Relaxed structures from a DFT study of Mg on Ga's site at the threading mixed (a+c) dislocation in GaN (P63mc)

They can include metastable forms and reference structures, such as a clean host or a free molecule. Learned potentials proposed many of the starting structures, and made any amorphous part.

The defect in the dipole's cell (Ga335MgN336, charge -1), relaxed in r2SCAN:
672
Lattice="19.2073 -19.3712 2.4399 18.9034 19.3712 -3.2153 0 0 10.3674" pbc="T T T"
N 16.968 11.976 -1.862
N 21.713 9.214 -1.774
N 20.176 11.984 -1.755
N 23.341 11.995 -1.791
N 15.547 14.813 -1.816
N 18.749 14.772 -1.652
Ga 13.678 10.179 -1.558
N 21.932 14.764 -1.633
Ga 28.044 7.446 -1.504
Ga 26.452 10.161 -1.369
N 20.637 17.539 -1.428
N 17.461 17.577 -1.435
Ga 16.898 10.117 -1.274
Ga 15.36 12.97 -1.319
Ga 24.914 7.424 -1.199
Ga 23.3 10.159 -1.178
Ga 24.94 12.915 -1.183
Ga 26.621 4.716 -1.125
Ga 18.549 7.35 -1.14
Ga 21.758 7.389 -1.084
Ga 20.116 10.135 -1.147
Ga 18.575 12.905 -1.129
Ga 21.776 12.909 -1.087
Ga 17.135 15.689 -1.012
Ga 20.336 4.613 -0.912
Ga 23.511 4.647 -0.938
Ga 20.363 15.673 -0.936
Ga 28.587 2.085 -0.798
Ga 25.456 1.912 -0.697
Ga 19.079 18.45 -0.712
Ga 35.337 0.976 -0.618
Ga 32.195 1.266 -0.62
Ga 19.14 1.824 -0.623
Ga 22.3 1.866 -0.633
Ga 30.313 -0.522 -0.495
N 32.565 4.781 -0.364
Ga 24.215 -0.889 -0.328
Ga 27.354 -0.809 -0.349
N 7.081 4.641 -0.28
Ga 12.85 0.538 -0.125
Ga 34.169 3.782 -0.11
N 10.354 4.575 -0.113
N 8.862 7.397 -0.065
N 31.173 -4.434 0.036
Ga 26.188 -3.636 0.008
Ga 9.882 0.841 0.032
Ga 6.733 0.912 0.04
Ga 3.568 0.919 0.053
N 10.526 10.212 0.093
Ga 29.43 -3.57 0.195
N 12.12 7.324 0.218
Ga 16.79 -3.799 0.319
Ga 5.444 3.696 0.264
Ga 8.655 3.665 0.331
N 29.566 4.788 0.276
N 13.718 4.407 0.406
N 27.985 7.466 0.436
N 13.728 10.174 0.417
Ga 7.211 6.471 0.452
Ga 11.927 3.577 0.558
Ga 10.429 6.416 0.638
N 15.33 7.281 0.591
N 26.409 10.182 0.575
Ga 31.245 -6.271 0.698
N 12.203 -4.773 0.728
Ga 31.198 4.044 0.732
N 24.893 7.418 0.747
N 16.921 10.12 0.693
N 15.389 12.972 0.658
Ga 15.398 -6.588 0.837
N 26.595 4.691 0.817
N 18.567 7.329 0.824
N 20.118 10.135 0.811
N 23.28 10.167 0.773
N 18.581 12.918 0.833
N 24.898 12.945 0.766
N 10.643 -7.437 0.887
N 17.128 4.503 0.928
Ga 29.612 6.594 0.889
N 21.76 7.375 0.87
Ga 12.084 9.211 0.862
N 21.755 12.929 0.867
N 33.507 -1.578 1.021
N 20.362 4.581 1.048
N 23.522 4.624 1.014
Ga 13.674 6.292 1.017
N 17.161 15.734 0.963
N 20.339 15.707 1.021
Ga 13.844 -9.271 1.077
Ga 28.02 9.269 1.064
Ga 13.717 12.05 1.065
N 7.552 -7.388 1.238
Ga 13.845 -4.064 1.189
Mg 33.027 -3.559 1.19
N 28.637 2.01 1.153
Ga 15.28 9.175 1.188
N 19.052 18.499 1.244
Ga 12.276 -6.586 1.338
N 9.227 -4.667 1.269
N 35.365 1.054 1.339
N 32.21 1.396 1.313
N 19.166 1.78 1.336
N 22.328 1.834 1.324
N 25.486 1.879 1.261
Ga 26.504 6.532 1.316
Ga 24.879 9.249 1.343
N 30.3 -0.521 1.431
N 16.01 1.636 1.353
Ga 28.199 3.837 1.409
Ga 16.952 6.401 1.404
Ga 18.511 9.201 1.405
Ga 16.939 11.987 1.351
Ga 23.341 11.993 1.442
Ga 15.474 14.823 1.407
Ga 10.693 -9.242 1.503
N 6.164 -4.608 1.497
Ga 20.19 6.451 1.549
Ga 23.372 6.48 1.52
Ga 21.717 9.227 1.456
Ga 20.159 11.98 1.47
N 11.202 -1.987 1.565
N 24.235 -0.923 1.626
N 27.36 -0.839 1.6
Ga 15.605 3.51 1.588
Ga 21.908 14.748 1.596
Ga 18.712 14.751 1.563
N 8.06 -1.85 1.685
N 14.762 -1.367 1.706
N 17.901 -1.058 1.724
N 21.077 -0.965 1.66
Ga 35.133 -0.847 1.747
Ga 18.81 3.652 1.745
Ga 25.137 3.735 1.681
Ga 9.164 -6.506 1.782
N 4.9 -1.831 1.761
N 12.832 0.568 1.804
Ga 21.998 3.698 1.769
N 34.144 3.88 1.825
Ga 17.432 17.54 1.781
Ga 20.604 17.515 1.798
Ga 10.831 -3.824 1.851
N 23.018 -3.712 1.938
Ga 32.131 -0.57 1.878
N 19.867 -3.75 2.02
N 26.21 -3.671 1.968
N 3.597 0.944 2.008
N 6.759 0.939 1.995
N 9.897 0.881 1.983
Ga 23.967 0.951 2.042
Ga 27.147 1.038 1.981
Ga 30.34 1.445 2.019
N 23.071 -14.724 2.125
Ga 7.767 -3.709 2.135
N 29.423 -3.52 2.114
Ga 17.669 0.83 2.105
Ga 20.805 0.91 2.077
Ga 33.844 2.023 2.128
N 19.902 -14.719 2.195
N 21.62 -6.488 2.187
N 24.812 -6.461 2.163
N 5.471 3.72 2.222
N 21.631 -11.98 2.272
N 24.828 -11.969 2.251
N 23.268 -9.226 2.259
N 26.487 -9.198 2.314
N 28.056 -6.396 2.308
N 16.768 -3.883 2.256
Ga 4.633 -3.691 2.255
Ga 29.038 -1.661 2.329
Ga 14.654 0.577 2.25
N 8.686 3.698 2.294
N 16.784 -14.654 2.392
N 18.475 -11.967 2.437
N 20.093 -9.247 2.361
N 18.472 -6.539 2.374
Ga 19.554 -1.884 2.439
Ga 22.714 -1.84 2.379
Ga 25.879 -1.79 2.365
Ga 12.878 -1.401 2.407
Ga 9.706 -1.004 2.386
N 7.232 6.487 2.412
Ga 19.607 -18.451 2.529
Ga 16.391 -2.036 2.534
Ga 3.347 -0.923 2.49
Ga 6.521 -0.931 2.452
N 11.959 3.595 2.515
N 16.937 -9.256 2.624
N 31.068 3.785 2.554
N 10.464 6.43 2.605
Ga 21.476 -15.685 2.727
N 31.365 -6.284 2.697
Ga 21.486 -4.623 2.687
Ga 24.657 -4.583 2.656
Ga 11.563 1.7 2.714
Ga 2.044 1.846 2.735
Ga 5.212 1.85 2.712
Ga 8.385 1.818 2.725
Ga 18.337 -15.677 2.843
N 15.334 -11.936 2.761
Ga 23.238 -7.371 2.84
N 15.339 -6.561 2.775
Ga 27.916 -4.482 2.766
N 29.543 6.545 2.828
N 12.12 9.196 2.835
Ga 20.063 -12.92 2.945
Ga 23.224 -12.908 2.853
Ga 21.697 -10.154 2.938
Ga 24.876 -10.124 2.908
Ga 26.446 -7.322 2.889
Ga 18.386 -4.684 2.859
Ga 7.099 4.614 2.941
Ga 32.675 4.695 2.884
Ga 28.088 -10.107 3.03
N 13.786 -9.24 3.017
Ga 20.088 -7.411 2.951
N 13.727 -3.781 3.007
N 13.736 6.297 2.996
N 27.969 9.245 3.005
N 13.729 12.06 3.039
Ga 18.552 -10.164 3.122
Ga 29.688 -7.255 3.127
Ga 10.359 4.533 3.1
Ga 16.939 -12.887 3.185
N 12.204 -11.896 3.208
Ga 16.968 -7.441 3.238
Ga 8.85 7.38 3.15
N 15.312 9.169 3.16
N 12.214 -6.528 3.277
Ga 15.317 -4.723 3.332
N 33.174 -3.492 3.283
N 28.097 3.748 3.347
N 26.447 6.49 3.26
N 24.852 9.233 3.29
Ga 10.488 10.194 3.302
N 16.965 11.991 3.319
N 10.637 -9.208 3.444
N 16.98 6.378 3.371
Ga 12.081 7.302 3.428
N 18.529 9.193 3.367
N 21.713 9.214 3.41
N 20.176 11.984 3.429
N 23.341 11.995 3.393
N 15.514 14.841 3.395
Ga 15.413 -10.146 3.454
Ga 31.531 -4.471 3.459
N 15.54 3.52 3.525
Ga 29.7 4.749 3.521
N 20.181 6.426 3.507
N 23.338 6.448 3.471
N 18.745 14.769 3.527
Ga 13.829 -12.81 3.605
N 25.069 3.681 3.628
Ga 13.761 4.422 3.643
Ga 13.683 10.168 3.631
N 21.931 14.763 3.551
Ga 13.839 -7.447 3.675
N 9.106 -6.464 3.725
N 35.116 -0.803 3.707
N 18.768 3.621 3.703
N 21.946 3.655 3.723
Ga 28.043 7.449 3.68
N 17.463 17.577 3.743
N 10.737 -3.74 3.787
N 32.095 -0.554 3.82
Ga 15.298 7.294 3.802
Ga 26.451 10.162 3.815
N 20.637 17.538 3.755
Ga 12.266 -10.111 3.876
N 27.082 0.977 3.942
Ga 16.898 10.121 3.91
Ga 15.351 12.951 3.873
Ga 12.35 -4.729 3.974
N 20.75 0.861 4.031
N 23.903 0.897 3.998
N 30.284 1.356 3.959
Ga 18.549 7.352 4.044
Ga 24.913 7.425 3.984
Ga 20.116 10.135 4.037
Ga 23.3 10.159 4.006
Ga 24.94 12.915 4.001
Ga 10.708 -7.419 4.131
N 7.704 -3.66 4.082
N 17.62 0.789 4.054
N 33.843 2.101 4.079
Ga 17.085 4.557 4.141
Ga 26.62 4.716 4.059
Ga 21.758 7.389 4.1
Ga 18.578 12.903 4.059
Ga 21.777 12.908 4.097
N 4.587 -3.652 4.207
Ga 33.467 -1.744 4.22
N 14.617 0.549 4.184
Ga 23.511 4.647 4.246
Ga 17.173 15.703 4.193
Ga 20.366 15.673 4.249
N 22.662 -1.891 4.333
N 25.83 -1.846 4.322
N 28.977 -1.758 4.296
N 12.825 -1.327 4.343
N 9.649 -0.953 4.346
Ga 20.336 4.613 4.272
N 19.502 -1.938 4.393
N 3.304 -0.881 4.445
N 6.467 -0.884 4.408
Ga 28.59 2.087 4.387
N 19.634 -18.417 4.484
Ga 7.577 -7.388 4.478
Ga 9.255 -4.693 4.512
N 16.388 -2.114 4.485
Ga 25.459 1.911 4.487
Ga 19.085 18.452 4.474
N 21.437 -4.663 4.638
N 24.631 -4.62 4.616
Ga 35.335 0.973 4.555
Ga 32.204 1.265 4.566
Ga 15.987 1.713 4.575
Ga 19.141 1.824 4.561
Ga 22.302 1.865 4.551
N 21.497 -15.659 4.68
Ga 6.155 -4.623 4.733
N 27.907 -4.551 4.741
Ga 30.323 -0.518 4.681
N 11.501 1.782 4.673
N 2.001 1.89 4.689
N 5.171 1.891 4.667
N 8.347 1.865 4.682
N 18.348 -15.634 4.792
N 23.233 -12.891 4.808
N 23.215 -7.388 4.794
N 18.31 -4.74 4.804
Ga 11.15 -2.073 4.798
Ga 27.366 -0.813 4.836
N 32.571 4.789 4.822
N 20.058 -12.899 4.894
N 21.683 -10.15 4.889
N 24.879 -10.123 4.866
N 20.043 -7.429 4.898
N 26.443 -7.345 4.853
Ga 8.028 -1.884 4.911
Ga 14.735 -1.284 4.943
Ga 17.883 -0.996 4.945
Ga 21.058 -0.926 4.887
Ga 24.221 -0.89 4.855
N 7.08 4.64 4.903
N 28.107 -10.116 4.996
Ga 4.869 -1.854 4.989
N 16.912 -12.856 5.126
N 18.518 -10.16 5.067
N 29.713 -7.297 5.099
Ga 12.85 0.538 5.058
Ga 34.171 3.784 5.073
N 10.354 4.574 5.071
N 8.86 7.392 5.117
Ga 18.094 -17.5 5.248
N 16.901 -7.469 5.181
Ga 23.006 -3.678 5.166
Ga 26.209 -3.634 5.188
Ga 9.882 0.84 5.215
Ga 3.568 0.919 5.236
Ga 6.733 0.911 5.224
N 15.201 -4.812 5.269
N 31.302 -4.421 5.35
Ga 19.859 -3.71 5.252
N 10.52 10.198 5.274
Ga 19.955 -14.754 5.43
Ga 23.106 -14.752 5.354
N 15.36 -10.156 5.395
Ga 21.623 -6.461 5.419
Ga 24.8 -6.431 5.389
Ga 29.482 -3.561 5.396
Ga 5.444 3.695 5.447
N 12.119 7.321 5.402
N 13.767 -12.833 5.545
Ga 21.662 -11.99 5.505
Ga 24.839 -11.977 5.476
Ga 23.276 -9.215 5.488
Ga 26.474 -9.191 5.535
Ga 28.023 -6.378 5.525
Ga 16.792 -3.799 5.503
Ga 8.654 3.664 5.515
N 29.557 4.796 5.459
Ga 16.86 -14.705 5.632
Ga 20.121 -9.238 5.598
N 13.766 -7.478 5.615
Ga 18.496 -6.509 5.615
N 13.719 4.406 5.59
Ga 7.21 6.468 5.636
N 27.982 7.469 5.62
N 13.724 10.174 5.603
Ga 18.528 -11.986 5.676
Ga 11.927 3.576 5.742
N 12.204 -10.134 5.815
Ga 10.428 6.414 5.822
N 15.33 7.281 5.775
N 26.407 10.183 5.759
N 15.38 12.961 5.835
Ga 16.986 -9.266 5.865
Ga 31.276 -6.316 5.915
N 12.203 -4.772 5.912
Ga 31.194 4.069 5.906
N 24.892 7.418 5.93
N 16.921 10.119 5.874
N 24.897 12.946 5.95
Ga 15.404 -11.969 6.001
Ga 15.398 -6.588 6.02
N 26.595 4.69 6.001
N 18.567 7.329 6.007
Ga 12.082 9.207 6.047
N 20.117 10.135 5.994
N 23.28 10.167 5.956
N 18.577 12.919 6.019
N 10.643 -7.437 6.071
N 17.128 4.503 6.112
Ga 29.609 6.6 6.075
N 21.76 7.375 6.054
N 21.754 12.929 6.051
N 17.153 15.738 6.144
N 33.493 -1.645 6.196
N 20.362 4.581 6.232
N 23.522 4.623 6.198
Ga 13.674 6.291 6.201
Ga 28.019 9.272 6.248
N 20.335 15.707 6.205
Ga 13.844 -9.27 6.26
N 28.641 2.007 6.338
Ga 13.698 12.059 6.258
N 7.552 -7.387 6.421
Ga 13.845 -4.063 6.372
N 25.49 1.875 6.445
Ga 15.277 9.177 6.373
N 19.051 18.498 6.428
Ga 12.273 -11.933 6.451
Ga 12.276 -6.585 6.521
N 9.227 -4.666 6.453
Ga 33.185 -3.523 6.476
N 35.358 1.038 6.516
N 32.229 1.349 6.506
N 16.01 1.636 6.537
N 19.166 1.779 6.52
N 22.33 1.833 6.508
Ga 26.503 6.532 6.5
Ga 24.879 9.249 6.527
Ga 16.934 11.983 6.54
N 30.299 -0.537 6.61
Ga 28.198 3.835 6.594
Ga 16.952 6.401 6.588
Ga 18.51 9.2 6.589
Ga 21.716 9.227 6.64
Ga 23.34 11.993 6.626
Ga 15.473 14.797 6.62
Ga 10.692 -9.241 6.687
N 6.163 -4.607 6.681
N 11.202 -1.986 6.748
Ga 20.19 6.451 6.733
Ga 23.372 6.48 6.704
Ga 20.157 11.98 6.655
N 21.079 -0.965 6.844
N 24.239 -0.924 6.81
N 27.369 -0.852 6.785
Ga 15.604 3.51 6.771
Ga 21.906 14.748 6.781
Ga 18.707 14.752 6.757
N 8.06 -1.85 6.868
N 4.9 -1.831 6.945
N 14.763 -1.367 6.889
N 17.901 -1.058 6.907
Ga 35.148 -0.851 6.932
Ga 18.81 3.652 6.929
Ga 25.138 3.733 6.865
Ga 9.164 -6.505 6.966
Ga 10.831 -3.824 7.035
N 12.832 0.568 6.988
Ga 21.998 3.698 6.952
N 34.144 3.87 7.008
Ga 17.434 17.539 6.977
Ga 20.604 17.514 6.983
N 23.024 -3.712 7.121
N 26.225 -3.674 7.148
Ga 32.12 -0.587 7.07
N 18.05 -17.45 7.202
N 19.87 -3.75 7.203
N 3.596 0.944 7.192
N 6.759 0.939 7.178
N 9.897 0.881 7.167
Ga 23.969 0.95 7.225
Ga 27.151 1.032 7.164
Ga 30.347 1.444 7.2
N 23.071 -14.724 7.308
N 24.813 -6.461 7.346
Ga 7.767 -3.709 7.319
N 29.484 -3.56 7.341
Ga 17.669 0.83 7.288
Ga 20.806 0.91 7.261
Ga 33.846 2.014 7.315
N 19.903 -14.718 7.379
N 24.828 -11.97 7.434
N 23.268 -9.226 7.442
N 21.621 -6.488 7.37
N 16.769 -3.883 7.44
Ga 4.633 -3.691 7.439
Ga 14.654 0.577 7.434
N 5.47 3.719 7.405
N 21.631 -11.979 7.456
N 20.093 -9.246 7.545
N 26.485 -9.201 7.497
N 28.054 -6.408 7.488
Ga 25.88 -1.792 7.55
Ga 29.046 -1.67 7.523
N 8.685 3.698 7.477
N 16.786 -14.652 7.576
N 18.476 -11.966 7.621
N 18.473 -6.538 7.558
Ga 19.555 -1.884 7.622
Ga 22.716 -1.84 7.562
Ga 12.878 -1.401 7.59
Ga 9.706 -1.004 7.57
Ga 6.521 -0.931 7.636
N 7.231 6.485 7.596
Ga 19.607 -18.451 7.71
Ga 16.391 -2.036 7.718
Ga 3.348 -0.924 7.674
N 11.959 3.595 7.699
N 31.071 3.77 7.722
N 16.938 -9.255 7.808
Ga 24.662 -4.584 7.839
N 10.463 6.429 7.788
Ga 21.476 -15.685 7.91
N 15.337 -11.933 7.944
N 31.339 -6.324 7.873
Ga 21.489 -4.622 7.87
Ga 11.563 1.7 7.898
Ga 2.044 1.846 7.919
Ga 5.212 1.85 7.896
Ga 8.385 1.818 7.909
Ga 18.338 -15.676 8.026
Ga 23.223 -12.908 8.037
Ga 23.237 -7.371 8.023
N 15.34 -6.56 7.959
Ga 18.387 -4.684 8.042
Ga 27.91 -4.499 7.952
N 29.546 6.539 8.013
N 12.116 9.197 8.019
Ga 20.063 -12.919 8.129
Ga 21.697 -10.154 8.122
Ga 24.875 -10.126 8.092
Ga 20.088 -7.41 8.135
Ga 26.442 -7.327 8.074
Ga 7.099 4.613 8.125
Ga 32.675 4.686 8.066
Ga 28.084 -10.115 8.215
N 13.787 -9.239 8.201
N 13.727 -3.78 8.19
N 13.735 6.297 8.179
N 27.97 9.243 8.189
N 13.71 12.075 8.23
Ga 18.553 -10.163 8.306
Ga 29.676 -7.279 8.316
Ga 10.359 4.533 8.283
Ga 8.849 7.379 8.335
N 15.307 9.171 8.344
Ga 16.939 -12.885 8.369
N 12.204 -11.894 8.392
Ga 16.969 -7.44 8.422
N 33.12 -3.541 8.421
N 26.447 6.489 8.444
N 12.214 -6.528 8.461
Ga 15.317 -4.722 8.515
Ga 31.335 -4.442 8.51
N 28.098 3.747 8.531
N 24.852 9.233 8.473
Ga 10.484 10.193 8.488
Ga 15.414 -10.143 8.638
N 10.637 -9.207 8.628
N 16.978 6.379 8.554
Ga 12.08 7.304 8.611
N 18.53 9.189 8.55
N 15.539 3.52 8.709
Ga 29.706 4.741 8.705
N 20.181 6.424 8.69
N 23.338 6.448 8.655
Ga 13.832 -12.803 8.79
N 25.068 3.682 8.812
Ga 13.76 4.422 8.827
Ga 13.84 -7.446 8.858
N 9.106 -6.464 8.909
N 35.12 -0.804 8.881
N 18.767 3.621 8.887
N 21.946 3.655 8.906
N 10.737 -3.74 8.971
N 32.083 -0.565 9.001
Ga 15.296 7.296 8.985
Ga 12.265 -10.109 9.059
N 27.077 0.977 9.123
N 30.279 1.35 9.137
Ga 12.351 -4.729 9.158
N 17.619 0.789 9.238
N 20.749 0.861 9.214
N 23.9 0.897 9.181
Ga 10.708 -7.418 9.315
N 7.703 -3.66 9.265
N 33.841 2.094 9.263
Ga 17.084 4.557 9.325
N 4.585 -3.652 9.391
N 14.617 0.549 9.367
N 22.657 -1.891 9.516
N 25.82 -1.847 9.504
N 28.96 -1.752 9.474
Ga 33.479 -1.699 9.456
N 12.825 -1.327 9.526
N 9.648 -0.952 9.53
N 19.5 -1.938 9.577
N 3.303 -0.881 9.628
N 6.467 -0.884 9.592
N 19.633 -18.417 9.667
Ga 7.576 -7.387 9.662
Ga 9.255 -4.692 9.696
N 16.387 -2.114 9.668
N 21.431 -4.665 9.821
N 24.616 -4.622 9.797
Ga 15.986 1.714 9.759
N 21.496 -15.66 9.864
Ga 6.154 -4.623 9.917
N 27.857 -4.56 9.911
N 11.501 1.782 9.856
N 2.001 1.89 9.873
N 5.171 1.891 9.851
N 8.347 1.866 9.866
N 18.345 -15.639 9.976
N 23.232 -12.892 9.991
N 24.876 -10.125 10.05
N 23.211 -7.389 9.978
N 26.434 -7.35 10.037
N 18.308 -4.741 9.987
Ga 11.15 -2.073 9.982
N 20.056 -12.901 10.078
N 21.681 -10.152 10.073
N 20.041 -7.43 10.082
Ga 8.027 -1.884 10.095
Ga 14.734 -1.284 10.127
Ga 17.881 -0.996 10.129
Ga 21.055 -0.926 10.071
N 28.103 -10.12 10.18
Ga 4.868 -1.854 10.173
N 16.911 -12.86 10.31
N 18.517 -10.161 10.251
N 29.692 -7.31 10.287
Ga 22.998 -3.678 10.35
Ga 18.092 -17.506 10.431
N 16.899 -7.47 10.365
Ga 19.856 -3.71 10.436
Ga 23.105 -14.753 10.537
N 15.2 -4.813 10.453
Ga 19.953 -14.757 10.613
N 15.359 -10.158 10.579
Ga 21.62 -6.462 10.602
Ga 24.794 -6.432 10.572
N 13.766 -12.839 10.73
Ga 21.661 -11.992 10.688
Ga 24.838 -11.978 10.66
Ga 23.274 -9.216 10.672
Ga 26.471 -9.193 10.719
Ga 28.011 -6.377 10.708
Ga 16.859 -14.709 10.816
Ga 20.119 -9.239 10.782
N 13.765 -7.48 10.799
Ga 18.494 -6.51 10.799
Ga 18.527 -11.988 10.86
N 12.204 -10.136 10.999
Ga 16.985 -9.267 11.049
Ga 15.403 -11.972 11.186
Ga 12.274 -11.935 11.635
N 18.049 -17.452 12.384
